Relaxed crystal structures

Ho3PON4 (I4/mcm), relaxed in r2SCAN+rVV10:
{"group": "I4/mcm", "cell": {"a": 6.278, "c": 10.509}, "sites": [["Ho", "4a", 0, 0, 0.25], ["Ho", "8h", 0.1742, 0.6742, 0], ["P", "4b", 0, 0.5, 0.25], ["O", "4c", 0, 0, 0], ["N", "16l", 0.1424, 0.6424, 0.3495]]}

HoZnPO (R-3m), relaxed in r2SCAN+rVV10:
{"group": "R-3m", "cell": {"a": 3.842, "c": 29.999}, "sites": [["Ho", "6c", 0, 0, 0.3796], ["Zn", "6c", 0, 0, 0.1961], ["P", "6c", 0, 0, 0.1116], ["O", "6c", 0, 0, 0.3055]]}

Ho2O2Te (I4/mmm), relaxed in r2SCAN+rVV10:
{"group": "I4/mmm", "cell": {"a": 3.876, "c": 12.283}, "sites": [["Ho", "4e", 0, 0, 0.3375], ["O", "4d", 0, 0.5, 0.25], ["Te", "2a", 0, 0, 0]]}

HoGeTe3 (R-3), relaxed in r2SCAN+rVV10:
{"group": "R-3", "cell": {"a": 7.282, "c": 21.694}, "sites": [["Ho", "6c", 0, 0, 0.3333], ["Ge", "6c", 0, 0, 0.0555], ["Te", "18f", 0.0004, 0.341, 0.0893]]}

SrHo2Te4 (Pnma), relaxed in r2SCAN+rVV10:
{"group": "Pnma", "cell": {"a": 13.55, "b": 4.371, "c": 15.875}, "sites": [["Sr", "4c", 0.7599, 0.25, 0.6704], ["Ho", "4c", 0.4138, 0.25, 0.0938], ["Ho", "4c", 0.4434, 0.25, 0.6116], ["Te", "4c", 0.2031, 0.25, 0.1675], ["Te", "4c", 0.1286, 0.25, 0.4645], ["Te", "4c", 0.5319, 0.25, 0.7852], ["Te", "4c", 0.4046, 0.25, 0.424]]}

PbHo2Te4 (Pnma), relaxed in r2SCAN:
{"group": "Pnma", "cell": {"a": 13.868, "b": 4.362, "c": 15.83}, "sites": [["Pb", "4c", 0.7305, 0.25, 0.6823], ["Ho", "4c", 0.4114, 0.25, 0.0849], ["Ho", "4c", 0.4425, 0.25, 0.6162], ["Te", "4c", 0.2043, 0.25, 0.1662], ["Te", "4c", 0.1258, 0.25, 0.4568], ["Te", "4c", 0.5412, 0.25, 0.7861], ["Te", "4c", 0.407, 0.25, 0.4263]]}

LiHoTe2 (R-3m), relaxed in r2SCAN:
{"group": "R-3m", "cell": {"a": 4.324, "c": 21.196}, "sites": [["Li", "3a", 0, 0, 0], ["Ho", "3b", 0, 0, 0.5], ["Te", "6c", 0, 0, 0.2504]]}

LiHoTe2 (Fd-3m), relaxed in r2SCAN+rVV10:
{"group": "Fd-3m", "origin": 2, "cell": {"a": 12.149}, "sites": [["Li", "16c", 0, 0, 0], ["Ho", "16d", 0.5, 0.5, 0.5], ["Te", "32e", 0.2489, 0.2489, 0.2489]]}

LiHoTe2 (I41/amd), relaxed in r2SCAN:
{"group": "I4_1/amd", "origin": 2, "cell": {"a": 6.086, "c": 12.379}, "sites": [["Li", "4a", 0, 0.75, 0.125], ["Ho", "4b", 0, 0.25, 0.375], ["Te", "8e", 0, 0.25, 0.1288]]}

Li4Ho3ScTe8 (R-3m), relaxed in r2SCAN+rVV10:
{"group": "R-3m", "cell": {"a": 8.554, "c": 20.778}, "sites": [["Sc", "3a", 0, 0, 0], ["Ho", "9d", 0.5, 0, 0.5], ["Li", "9e", 0.5, 0, 0], ["Li", "3b", 0, 0, 0.5], ["Te", "6c", 0, 0, 0.2521], ["Te", "18h", 0.1651, 0.8349, 0.0805]]}

Li4Ho3ScTe8 (P3m1), relaxed in r2SCAN+rVV10:
{"group": "P3m1", "cell": {"a": 8.631, "c": 7.424}, "sites": [["Sc", "1a", 0, 0, 0], ["Ho", "3d", 0.5002, 0.4998, -0.0008], ["Te", "3d", 0.1611, 0.8389, 0.2163], ["Te", "1c", "2/3", "1/3", 0.2253], ["Te", "3d", 0.8366, 0.1634, 0.7545], ["Te", "1b", "1/3", "2/3", 0.7483], ["Li", "3d", 0.1662, 0.8338, 0.5813], ["Li", "1c", "2/3", "1/3", 0.5912]]}

Li4Ho3ScTe8 (P-3m1), relaxed in r2SCAN+rVV10:
{"group": "P-3m1", "cell": {"a": 8.463, "c": 7.049}, "sites": [["Sc", "1a", 0, 0, 0], ["Ho", "3e", 0.5, 0, 0], ["Li", "1b", 0, 0, 0.5], ["Li", "3f", 0.5, 0, 0.5], ["Te", "6i", 0.1628, 0.8372, 0.2503], ["Te", "2d", "1/3", "2/3", 0.7409]]}
